Relaxed surfaces of USrO4 (Pbcm)

Miller indices refer to the conventional cell with roughly a = 5.5 Å, b = 8.0 Å, c = 8.1 Å. A slab's termination, or an adsorbate's site, needn't be the most stable one. Unless it was free, the lattice is the bulk crystal's, which may come from another functional.

A (102) slab (64 O, 16 Sr and 16 U atoms), relaxed in r2SCAN:
96
Lattice="7.9791 0 0 0 13.711 0 0 0 28.2672" pbc="T T F"
O 0.784 1.502 7.819
O 3.206 8.358 7.819
O 3.861 5.458 8.265
O 0.128 12.313 8.265
O 5.843 1.22 8.713
O 6.126 8.075 8.713
O 3.455 2.325 8.869
O 0.534 9.18 8.869
O 7.459 5.503 9.027
O 4.51 12.358 9.027
U 0.022 0.424 9.12
U 3.967 7.28 9.12
U 4 0.529 9.174
Sr 1.669 4.045 9.225
U 7.968 7.384 9.174
Sr 2.321 10.901 9.225
Sr 5.417 3.971 9.406
Sr 6.551 10.826 9.406
O 1.83 6.656 9.829
O 2.159 13.511 9.829
O 0.274 2.259 10.413
O 3.715 9.114 10.413
O 4.748 6.326 10.618
O 7.221 13.182 10.618
O 3.303 3.879 11.095
O 0.686 10.735 11.095
O 4.304 1.009 11.299
O 7.664 7.864 11.299
O 5.95 3.624 11.922
O 0.574 4.619 11.923
O 6.018 10.479 11.922
O 3.415 11.475 11.923
U 0.003 2.862 12.437
Sr 2.42 6.35 12.406
U 3.987 9.718 12.437
Sr 1.569 13.205 12.406
U 4.003 2.818 12.518
U 7.966 9.674 12.518
Sr 6.351 6.219 12.632
Sr 5.618 13.075 12.632
O 7.39 1.119 12.923
O 4.579 7.974 12.923
O 2.018 2.087 13.047
O 1.971 8.943 13.047
O 3.726 4.618 13.759
O 0.264 11.473 13.759
O 4.682 1.845 14.004
O 7.287 8.7 14.004
O 0.692 6.233 14.263
O 3.297 13.088 14.263
O 7.715 3.46 14.508
O 4.253 10.315 14.508
O 6.008 5.99 15.22
O 5.961 12.846 15.22
O 0.589 0.103 15.344
O 3.4 6.959 15.344
Sr 2.361 1.858 15.635
Sr 1.628 8.714 15.635
U 0.013 5.259 15.749
U 3.976 12.115 15.749
U 3.993 5.215 15.83
U 7.976 12.071 15.83
Sr 6.41 1.728 15.861
Sr 5.559 8.583 15.861
O 4.564 3.458 16.344
O 1.961 4.453 16.345
O 7.405 10.314 16.344
O 2.029 11.309 16.345
O 3.675 0.213 16.968
O 0.315 7.069 16.968
O 7.293 4.198 17.172
O 4.676 11.053 17.172
O 0.758 1.751 17.649
O 3.231 8.607 17.649
O 4.264 5.818 17.854
O 7.705 12.674 17.854
O 5.82 1.422 18.438
O 6.149 8.277 18.438
Sr 1.428 4.107 18.862
Sr 2.562 10.962 18.862
Sr 5.659 4.032 19.042
Sr 6.31 10.887 19.042
U 3.979 0.693 19.093
U 7.957 0.798 19.147
U 0.011 7.549 19.093
U 4.012 7.653 19.147
O 3.469 2.575 19.24
O 0.52 9.43 19.24
O 7.445 5.752 19.398
O 4.524 12.608 19.398
O 2.136 0.002 19.554
O 1.853 6.858 19.554
O 7.851 2.62 20.002
O 4.118 9.475 20.002
O 4.773 6.575 20.448
O 7.195 13.431 20.448

A (001) slab (32 O, 8 Sr and 8 U atoms), relaxed in r2SCAN with the first 18 atoms held:
48
Lattice="5.5137 0 0 0 7.9791 0 0 0 30.3289" pbc="T T F"
U 0 0 12.434
O 0.946 1.995 12.434
U 0 3.99 12.434
O 4.567 5.984 12.434
O 3.855 0.645 13.084
O 1.659 4.634 13.084
Sr 2.631 2.401 14.471
O 4.755 3.722 14.471
Sr 2.883 6.39 14.471
O 0.758 7.712 14.471
O 3.855 0.645 15.858
O 1.659 4.634 15.858
U 0 0 16.508
O 0.946 1.995 16.508
U 0 3.99 16.508
O 4.567 5.984 16.508
O 3.855 3.345 17.158
O 1.659 7.334 17.158
O 4.046 0.632 7.59
O 1.468 4.621 7.59
U 5.501 3.949 8.393
U 0.013 7.939 8.393
O 0.815 1.954 8.535
O 4.699 5.944 8.535
O 3.869 3.412 9.101
O 1.645 7.401 9.101
O 4.703 0.225 10.388
Sr 2.608 1.627 10.401
O 0.81 4.215 10.388
Sr 2.906 5.616 10.401
O 3.854 3.339 11.812
O 1.66 7.329 11.812
Sr 2.644 1.529 18.43
Sr 2.869 5.519 18.43
O 4.838 0.282 18.567
O 0.676 4.271 18.567
O 3.689 3.255 19.904
O 1.825 7.244 19.904
O 0.92 1.997 20.439
O 4.593 5.987 20.439
U 5.363 3.955 20.615
U 0.151 7.945 20.615
O 4.03 0.521 21.534
O 1.484 4.51 21.534
Sr 2.586 2.318 22.162
Sr 2.928 6.308 22.162
O 4.399 3.927 22.403
O 1.115 7.916 22.403

A (010) slab (32 O, 8 Sr and 8 U atoms), relaxed in r2SCAN with the first 21 atoms held:
48
Lattice="5.5137 0 0 0 8.1478 0 0 0 30.4341" pbc="T T F"
O 0.758 2.037 12.077
U 0 0 12.344
U 0 4.074 12.344
O 4.755 6.111 12.611
O 3.855 0.65 12.989
O 3.855 3.424 12.989
Sr 2.631 6.111 13.933
O 0.946 0 14.339
O 0.946 4.074 14.339
Sr 2.631 2.037 14.745
O 3.855 4.724 15.689
O 3.855 7.498 15.689
O 4.755 2.037 16.067
U 0 0 16.334
U 0 4.074 16.334
O 0.758 6.111 16.601
O 1.659 0.65 16.978
O 1.659 3.424 16.978
Sr 2.883 6.111 17.922
O 4.567 0 18.328
O 4.567 4.074 18.328
O 3.947 4.691 7.7
O 3.947 7.531 7.7
O 4.903 2.037 8.154
U 5.504 0.015 8.397
U 5.504 4.059 8.397
O 0.656 6.111 8.657
O 1.624 0.524 9.104
O 1.624 3.55 9.104
Sr 2.842 6.111 9.876
O 4.538 0.006 10.34
O 4.538 4.068 10.34
Sr 2.885 2.037 10.718
O 1.651 4.741 11.715
O 1.651 7.48 11.715
Sr 2.879 2.037 18.674
O 1.657 4.736 19.596
O 1.657 7.485 19.596
O 0.864 2.037 20.202
U 0.001 4.09 20.346
U 0.001 8.132 20.346
O 4.731 6.111 20.567
O 3.831 0.589 21.101
O 3.831 3.485 21.101
Sr 2.535 6.111 21.583
O 0.996 4.17 22.149
O 0.996 8.052 22.149
Sr 2.227 2.037 22.264

A (101) slab (48 O, 12 Sr and 12 U atoms), relaxed in r2SCAN:
72
Lattice="7.9791 0 0 0 9.8381 0 0 0 30.3126" pbc="T T F"
O 0.927 3.763 7.864
O 3.547 5.179 8.383
O 5.833 3.899 8.618
Sr 5.716 6.365 8.847
O 0.152 1.439 9.299
U 3.893 3.61 9.294
U 0.012 3.471 9.424
O 4.369 1.815 9.861
O 7.813 5.681 9.937
O 3.541 7.627 9.932
O 2.111 3.294 10.383
Sr 2.23 0.561 10.544
O 0.584 8.517 10.695
Sr 6.491 0.541 10.809
O 4.494 5.02 10.943
O 6.006 7.706 10.973
O 7.153 3.119 11.139
U 7.978 7.003 11.663
U 3.985 7.074 11.662
O 3.575 9.136 12.307
O 0.644 0.983 12.367
O 2.004 6.416 12.362
O 7.371 5.54 12.719
Sr 1.498 3.848 12.815
O 3.388 2.064 12.909
Sr 5.541 3.854 12.937
O 5.977 1.054 13.241
O 4.62 6.608 13.392
O 7.787 8.249 13.531
U 3.953 0.588 13.988
U 7.95 0.517 14.081
O 3.293 4.4 14.501
O 0.249 2.63 14.611
O 1.965 0.055 14.854
Sr 2.369 7.242 15.023
O 4.598 8.949 15.005
O 0.609 5.398 15.308
Sr 6.359 7.105 15.289
O 5.955 4.454 15.459
O 4.238 1.88 15.702
O 7.282 0.109 15.811
U 3.96 3.992 16.232
U 7.943 3.922 16.325
O 3.798 6.099 16.781
O 0.63 7.739 16.92
O 1.987 3.455 17.072
Sr 1.551 0.656 17.375
O 7.377 2.445 17.404
Sr 5.487 0.661 17.497
O 3.382 8.807 17.593
O 4.634 3.526 17.945
O 7.564 5.212 18.006
O 5.994 7.931 17.951
U 3.989 7.344 18.65
U 7.975 7.274 18.65
O 3.164 1.39 19.174
O 2.016 6.641 19.339
O 0.504 9.327 19.369
Sr 2.501 3.968 19.504
O 4.574 5.83 19.617
Sr 6.22 3.948 19.768
O 6.101 1.215 19.929
O 7.531 6.72 20.381
O 3.823 8.666 20.375
O 0.379 2.694 20.452
U 4.001 1.039 20.889
U 7.883 0.9 21.019
O 4.142 3.07 21.014
Sr 1.726 7.982 21.465
O 1.844 0.61 21.694
O 7.537 9.168 21.93
O 4.917 0.746 22.449
